Relaxed structures from a DFT study of CNH2 adsorbed on Al-terminated RuAl(100)

They can include metastable forms and reference structures, such as a clean host or a free molecule. Learned potentials proposed many of the starting structures, and made any amorphous part.

A slab (Al48CH2NRu36), relaxed in rev-vdW-DF2 with the first 48 atoms held:
88
Lattice="10.7907 0 0 -4.1503 9.9606 0 0 0 25" pbc="T T F"
Al 0 0 6
Al 4.15 0.83 6
Al 8.3 1.66 6
Al 1.66 2.49 6
Al 5.81 3.32 6
Al -0.83 4.15 6
Al 3.32 4.98 6
Al 7.471 5.81 6
Al 0.83 6.64 6
Al 4.98 7.471 6
Al -1.66 8.3 6
Al 2.49 9.131 6
Ru 2.075 0.415 7.496
Ru 6.225 1.245 7.496
Ru -0.415 2.075 7.496
Ru 3.735 2.905 7.496
Ru 7.886 3.735 7.496
Ru 1.245 4.565 7.496
Ru 5.395 5.395 7.496
Ru -1.245 6.225 7.496
Ru 2.905 7.056 7.496
Ru 7.055 7.886 7.496
Ru 0.415 8.716 7.496
Ru 4.565 9.546 7.496
Al 0 0 8.993
Al 4.15 0.83 8.993
Al 8.3 1.66 8.993
Al 1.66 2.49 8.993
Al 5.81 3.32 8.993
Al -0.83 4.15 8.993
Al 3.32 4.98 8.993
Al 7.471 5.81 8.993
Al 0.83 6.64 8.993
Al 4.98 7.471 8.993
Al -1.66 8.3 8.993
Al 2.49 9.131 8.993
Ru 2.075 0.415 10.489
Ru 6.225 1.245 10.489
Ru -0.415 2.075 10.489
Ru 3.735 2.905 10.489
Ru 7.886 3.735 10.489
Ru 1.245 4.565 10.489
Ru 5.395 5.395 10.489
Ru -1.245 6.225 10.489
Ru 2.905 7.056 10.489
Ru 7.055 7.886 10.489
Ru 0.415 8.716 10.489
Ru 4.565 9.546 10.489
Al -0.001 0.013 11.967
Al 4.135 0.84 11.968
Al 8.311 1.654 11.981
Al 1.683 2.499 11.991
Al 5.804 3.328 11.981
Al -0.828 4.154 11.98
Al 3.3 4.965 11.983
Al 7.473 5.804 11.958
Al 0.828 6.629 11.975
Al 4.974 7.47 11.967
Al -1.656 8.295 11.965
Al 2.494 9.127 11.964
Ru 2.087 0.412 13.534
Ru 6.217 1.262 13.462
Ru -0.414 2.089 13.526
Ru 7.895 3.72 13.476
Ru 5.384 5.376 13.525
Ru 2.899 7.058 13.529
Ru 7.051 7.909 13.491
Ru 0.412 8.713 13.511
Ru 4.564 9.546 13.541
Ru 3.782 2.914 13.606
Ru 1.222 4.559 13.568
Ru -1.247 6.213 13.558
Al 7.435 5.826 14.714
Al -0.002 0.023 14.788
Al 4.19 0.823 14.799
Al 1.658 2.485 14.799
Al 3.31 4.991 14.813
Al 0.827 6.645 14.805
Al 4.989 7.457 14.777
Al -1.666 8.292 14.79
Al 2.477 9.164 14.772
Al 8.276 1.615 14.885
Al -0.879 4.128 14.928
Al 5.924 3.338 15.015
C 7.742 3.241 15.84
N 8.833 3.925 16.645
H 8.557 4.818 17.079
H 9.152 3.314 17.403

A slab (Al48CH2NRu36), relaxed in rev-vdW-DF2 with the first 48 atoms held:
88
Lattice="10.7907 0 0 -4.1503 9.9606 0 0 0 25" pbc="T T F"
Al 0 0 6
Al 4.15 0.83 6
Al 8.3 1.66 6
Al 1.66 2.49 6
Al 5.81 3.32 6
Al -0.83 4.15 6
Al 3.32 4.98 6
Al 7.471 5.81 6
Al 0.83 6.64 6
Al 4.98 7.471 6
Al -1.66 8.3 6
Al 2.49 9.131 6
Ru 2.075 0.415 7.496
Ru 6.225 1.245 7.496
Ru -0.415 2.075 7.496
Ru 3.735 2.905 7.496
Ru 7.886 3.735 7.496
Ru 1.245 4.565 7.496
Ru 5.395 5.395 7.496
Ru -1.245 6.225 7.496
Ru 2.905 7.056 7.496
Ru 7.055 7.886 7.496
Ru 0.415 8.716 7.496
Ru 4.565 9.546 7.496
Al 0 0 8.993
Al 4.15 0.83 8.993
Al 8.3 1.66 8.993
Al 1.66 2.49 8.993
Al 5.81 3.32 8.993
Al -0.83 4.15 8.993
Al 3.32 4.98 8.993
Al 7.471 5.81 8.993
Al 0.83 6.64 8.993
Al 4.98 7.471 8.993
Al -1.66 8.3 8.993
Al 2.49 9.131 8.993
Ru 2.075 0.415 10.489
Ru 6.225 1.245 10.489
Ru -0.415 2.075 10.489
Ru 3.735 2.905 10.489
Ru 7.886 3.735 10.489
Ru 1.245 4.565 10.489
Ru 5.395 5.395 10.489
Ru -1.245 6.225 10.489
Ru 2.905 7.056 10.489
Ru 7.055 7.886 10.489
Ru 0.415 8.716 10.489
Ru 4.565 9.546 10.489
Al 4.164 0.832 11.976
Al 8.288 1.642 11.978
Al 1.678 2.498 11.962
Al 5.793 3.312 11.962
Al -0.818 4.168 11.978
Al 3.306 4.978 11.977
Al 7.471 5.829 11.962
Al 0.827 6.636 11.978
Al 4.977 7.484 11.977
Al -1.657 8.287 11.976
Al 2.493 9.135 11.978
Al 6.64 9.941 11.962
Ru -0.413 2.074 13.436
Ru 7.884 3.736 13.438
Ru 2.084 0.409 13.532
Ru 3.735 2.905 13.53
Ru 5.387 5.401 13.532
Ru 2.903 7.057 13.53
Ru 7.055 7.886 13.53
Ru 0.417 8.714 13.53
Ru 6.255 1.254 13.568
Ru 1.215 4.556 13.569
Ru -1.242 6.195 13.568
Ru 4.562 9.577 13.569
Al 0 0.028 14.776
Al 4.167 0.837 14.794
Al 1.635 2.48 14.776
Al 5.834 3.33 14.775
Al 3.304 4.973 14.794
Al 7.471 5.784 14.775
Al 0.83 6.641 14.81
Al 4.981 7.488 14.794
Al -1.66 8.283 14.794
Al 2.49 9.13 14.81
Al 8.355 1.74 14.963
Al -0.883 4.069 14.963
C 9.111 2.918 16.43
N 9.074 2.943 17.757
H 8.579 2.24 18.309
H -1.257 3.671 18.309
